Relaxed surfaces of NbSc3Be4Si4 (P-3m1)

Miller indices refer to the conventional cell with roughly a = 3.7 Å, c = 14.5 Å. A slab's termination, or an adsorbate's site, needn't be the most stable one. Unless it was free, the lattice is the bulk crystal's, which may come from another functional.

A (01-14) slab (20 Be, 5 Nb, 15 Sc and 20 Si atoms), relaxed in r2SCAN:
60
Lattice="3.7197 0 0 0 19.3453 0 0 0 25.4036" pbc="T T F"
Si 1.86 10.292 7.438
Si 1.86 0.293 7.473
Be 0 5.216 7.479
Be 0 14.536 7.797
Sc 1.86 3.228 7.882
Sc 0 8.293 7.886
Be 0 11.126 8.049
Sc 0 17.715 7.978
Si 1.86 6.116 8.053
Be 0 1.083 8.224
Nb 1.86 12.931 8.241
Si 1.86 15.575 8.221
Si 0 2.573 9.833
Be 1.86 7.527 9.775
Si 0 12.34 9.95
Be 1.86 16.897 10.002
Sc 0 5.394 10.219
Sc 1.86 0.459 10.305
Sc 1.86 10.306 10.341
Nb 0 15.025 10.366
Be 1.86 3.291 10.649
Si 0 8.191 10.676
Be 1.86 13.11 10.722
Si 0 17.729 10.737
Si 1.86 4.747 12.242
Be 0 9.607 12.319
Si 1.86 14.482 12.336
Be 0 19.095 12.389
Sc 0 2.611 12.668
Sc 1.86 7.527 12.702
Sc 0 12.442 12.735
Nb 1.86 17.2 12.702
Be 0 15.304 13.015
Si 1.86 0.571 13.068
Be 0 5.447 13.085
Si 1.86 10.307 13.161
Be 1.86 1.944 14.682
Si 0 6.863 14.728
Si 0 16.67 14.666
Be 1.86 11.763 14.754
Nb 0 0.029 15.038
Sc 1.86 4.748 15.063
Sc 1.86 14.595 15.099
Sc 0 9.66 15.184
Be 1.86 17.502 15.402
Si 0 2.714 15.454
Be 1.86 7.526 15.628
Si 0 12.481 15.57
Nb 1.86 2.123 17.163
Be 0 13.97 17.18
Si 1.86 18.824 17.183
Be 0 3.928 17.354
Si 1.86 8.938 17.351
Sc 0 16.684 17.425
Sc 0 6.761 17.517
Sc 1.86 11.825 17.521
Be 0 0.517 17.606
Be 0 9.837 17.924
Si 1.86 14.761 17.931
Si 1.86 4.762 17.966

A (0001) slab (4 Be, 1 Nb, 3 Sc and 4 Si atoms), relaxed in r2SCAN with the first 6 atoms held:
12
Lattice="3.7197 0 0 -1.8599 3.2214 0 0 0 27.487" pbc="T T F"
Nb 0 0 10.955
Be 0 2.148 12.557
Si 1.86 1.074 12.689
Sc 0 0 14.459
Be 1.86 1.074 16.301
Si 0 2.148 16.322
Sc 0 0 7.636
Be 1.86 1.074 9.317
Si 0 2.148 9.257
Sc 0 0 18.217
Si 1.86 1.074 19.816
Be 0 2.148 19.958

A (10-14) slab (20 Be, 5 Nb, 15 Sc and 20 Si atoms), relaxed in r2SCAN:
60
Lattice="3.7197 0 0 0 19.3453 0 0 0 25.5798" pbc="T T F"
Si 0 5.482 7.521
Be 1.86 0.497 7.577
Be 1.86 10.498 7.625
Si 0 15.303 7.649
Sc 1.86 7.43 7.92
Sc 0 2.55 8.015
Si 0 9.61 8.149
Sc 0 12.456 8.121
Si 0 19.064 8.178
Be 1.86 4.689 8.268
Nb 1.86 17.081 8.324
Be 1.86 14.581 8.482
Si 1.86 3.258 9.939
Be 0 8.202 9.86
Si 1.86 13.101 10.041
Be 0 17.714 9.974
Sc 1.86 0.461 10.369
Sc 0 5.363 10.352
Sc 1.86 10.314 10.377
Nb 0 15.09 10.445
Si 1.86 7.49 10.715
Be 0 2.538 10.775
Be 0 12.459 10.908
Si 1.86 17.084 10.878
Be 1.86 6.067 12.348
Be 1.86 15.521 12.342
Si 0 1.122 12.406
Si 0 10.912 12.379
Sc 0 8.171 12.729
Sc 1.86 3.236 12.79
Nb 1.86 12.908 12.79
Sc 0 17.645 12.851
Be 1.86 0.404 13.232
Si 0 5.349 13.173
Be 1.86 10.295 13.238
Si 0 14.904 13.2
Si 1.86 8.732 14.702
Be 0 13.358 14.672
Be 0 3.933 14.805
Si 1.86 18.327 14.865
Nb 0 10.726 15.135
Sc 0 1.108 15.228
Sc 1.86 6.01 15.211
Sc 1.86 15.503 15.203
Si 1.86 12.716 15.539
Si 1.86 3.213 15.641
Be 0 8.102 15.605
Be 0 17.615 15.719
Be 1.86 11.235 17.098
Be 1.86 1.782 17.312
Nb 1.86 8.735 17.256
Si 0 6.752 17.401
Si 0 16.206 17.43
Sc 0 13.361 17.459
Sc 0 3.921 17.565
Sc 1.86 18.387 17.66
Si 0 10.514 17.931
Be 1.86 5.974 18.002
Be 1.86 15.319 17.955
Si 0 0.989 18.059

A (01-13) slab (32 Be, 8 Nb, 24 Sc and 32 Si atoms), relaxed in r2SCAN:
96
Lattice="3.7197 0 0 0 34.7333 0 0 0 25.6061" pbc="T T F"
Be 0 19.114 7.376
Nb 1.86 17.55 7.629
Si 1.86 24.188 7.877
Si 1.86 20.046 8.022
Si 0 6.58 8.147
Sc 0 22.201 8.081
Be 1.86 1.133 8.204
Sc 1.86 4.592 8.393
Si 0 2.376 8.542
Be 1.86 11.454 8.716
Be 0 28.98 8.694
Be 0 24.845 8.759
Sc 1.86 26.967 8.802
Sc 0 9.433 8.903
Be 1.86 7.268 9.007
Si 0 16.482 9.065
Si 1.86 33.931 9.272
Si 0 12.267 9.381
Si 1.86 29.784 9.379
Sc 1.86 14.427 9.457
Sc 0 31.923 9.528
Be 1.86 21.084 9.943
Be 0 0.163 9.954
Be 1.86 17.162 10.039
Nb 0 19.135 9.963
Be 0 3.721 10.271
Nb 1.86 1.897 10.553
Si 0 26.039 10.63
Sc 1.86 23.883 10.685
Si 1.86 8.594 10.777
Si 0 21.764 10.786
Sc 0 6.485 11.026
Si 1.86 4.454 11.127
Be 0 13.456 11.257
Be 1.86 30.908 11.294
Sc 0 28.764 11.441
Sc 1.86 11.353 11.482
Be 1.86 26.635 11.542
Be 0 9.203 11.68
Si 1.86 18.328 11.828
Sc 0 16.244 11.951
Sc 1.86 33.626 12.123
Si 0 0.909 12.157
Si 1.86 14.071 12.18
Si 0 31.469 12.251
Be 0 19.037 12.623
Be 0 22.95 12.565
Nb 1.86 21.005 12.667
Nb 0 3.533 12.939
Be 1.86 1.588 13.041
Be 1.86 5.5 12.983
Si 0 10.466 13.426
Si 1.86 23.628 13.449
Si 1.86 27.802 13.355
Sc 0 25.645 13.483
Sc 1.86 8.293 13.655
Si 0 6.209 13.778
Be 1.86 15.335 13.927
Sc 0 13.184 14.124
Be 0 32.635 14.064
Sc 1.86 30.506 14.165
Be 1.86 11.081 14.349
Be 0 28.362 14.312
Si 0 20.083 14.479
Sc 1.86 18.052 14.58
Si 1.86 2.773 14.82
Si 0 15.944 14.829
Sc 0 0.654 14.921
Si 1.86 33.231 14.976
Nb 0 22.64 15.053
Be 1.86 20.817 15.336
Nb 1.86 5.402 15.643
Be 0 7.375 15.567
Be 0 3.454 15.663
Be 1.86 24.375 15.653
Sc 0 10.111 16.149
Sc 1.86 27.347 16.078
Si 1.86 12.271 16.225
Si 0 29.486 16.227
Si 0 25.34 16.334
Si 1.86 8.055 16.541
Be 0 17.27 16.599
Sc 1.86 15.104 16.703
Sc 0 32.303 16.804
Be 1.86 34.425 16.847
Be 0 13.084 16.89
Be 1.86 30.29 16.912
Si 1.86 22.162 17.064
Sc 0 19.945 17.213
Be 0 23.404 17.402
Sc 1.86 2.337 17.525
Si 1.86 17.957 17.459
Si 0 4.491 17.584
Si 0 0.349 17.729
Nb 0 6.987 17.977
Be 1.86 5.423 18.23

A (11-28) slab (32 Be, 8 Nb, 24 Sc and 32 Si atoms), relaxed in r2SCAN:
96
Lattice="6.4428 0 0 0 20.7265 0 0 0 24.2522" pbc="T T F"
Si 4.273 1.088 7.415
Si 2.129 6.471 7.415
Si 4.304 11.773 7.418
Be 2.183 1.139 7.621
Sc 3.258 3.694 7.63
Be 4.222 6.441 7.642
Sc 3.156 9.026 7.604
Si 2.179 16.968 7.644
Be 2.213 11.754 7.689
Sc 3.31 14.306 7.751
Nb 3.146 19.355 7.932
Be 4.338 17.212 7.955
Si 5.395 5.022 8.747
Be 1.119 5.052 8.75
Si 1.029 10.32 8.738
Be 5.309 10.347 8.732
Be 5.332 20.374 8.651
Sc 0.054 7.633 8.845
Si 1.039 20.508 8.812
Sc 6.381 2.345 8.864
Sc 6.358 12.93 8.943
Si 5.394 15.577 8.88
Be 1.131 15.622 8.95
Nb 0.112 17.985 9.1
Si 2.14 3.721 10.142
Be 2.126 9.031 10.139
Si 4.299 8.98 10.101
Sc 3.224 1.084 10.209
Be 4.306 3.741 10.157
Sc 3.214 6.347 10.178
Sc 3.237 11.635 10.205
Si 2.144 14.196 10.205
Be 2.144 19.229 10.215
Si 4.305 19.233 10.219
Be 4.299 14.344 10.331
Nb 3.199 16.733 10.279
Be 1.081 2.364 11.446
Sc 0.014 5.037 11.427
Si 1.072 7.655 11.443
Be 5.358 7.655 11.434
Sc 6.412 10.307 11.408
Nb 0.032 15.422 11.444
Be 5.39 17.823 11.42
Si 5.366 2.398 11.484
Si 5.357 12.886 11.495
Si 1.086 17.937 11.539
Sc 6.432 20.494 11.465
Be 1.064 12.953 11.559
Si 2.135 11.5 12.713
Be 2.157 16.484 12.693
Si 2.15 1.056 12.809
Be 4.306 1.056 12.818
Sc 3.208 3.673 12.825
Be 2.14 6.346 12.806
Si 4.298 6.313 12.768
Sc 3.232 8.942 12.787
Be 4.274 11.614 12.832
Nb 3.189 14.014 12.808
Si 4.308 16.551 12.757
Sc 3.252 19.129 12.844
Be 5.365 15.093 13.921
Sc 6.44 7.626 14.043
Be 1.077 10.208 14.037
Si 5.359 10.203 14.034
Nb 0.022 12.703 13.973
Si 1.078 15.24 14.048
Sc 6.428 17.801 14.047
Sc 0.007 2.363 14.074
Si 1.081 4.99 14.11
Be 5.358 4.969 14.095
Be 1.096 20.406 14.113
Si 5.365 20.457 14.151
Nb 3.109 11.451 15.152
Be 2.09 13.815 15.302
Sc 3.306 16.506 15.309
Sc 3.168 1.077 15.408
Sc 3.283 6.365 15.388
Si 2.182 8.929 15.44
Si 4.271 13.86 15.372
Be 2.103 3.658 15.502
Si 4.269 3.688 15.505
Si 2.193 19.117 15.514
Be 4.355 19.09 15.52
Be 4.332 9.063 15.602
Nb 0.075 10.082 16.321
Be 5.326 12.224 16.297
Sc 6.355 15.131 16.502
Be 5.442 2.269 16.611
Sc 6.406 5.016 16.622
Be 1.038 7.571 16.631
Si 1.043 12.469 16.608
Be 1.009 17.683 16.564
Sc 0.065 20.411 16.649
Si 1.093 2.239 16.837
Si 5.391 7.622 16.837
Si 5.36 17.663 16.834
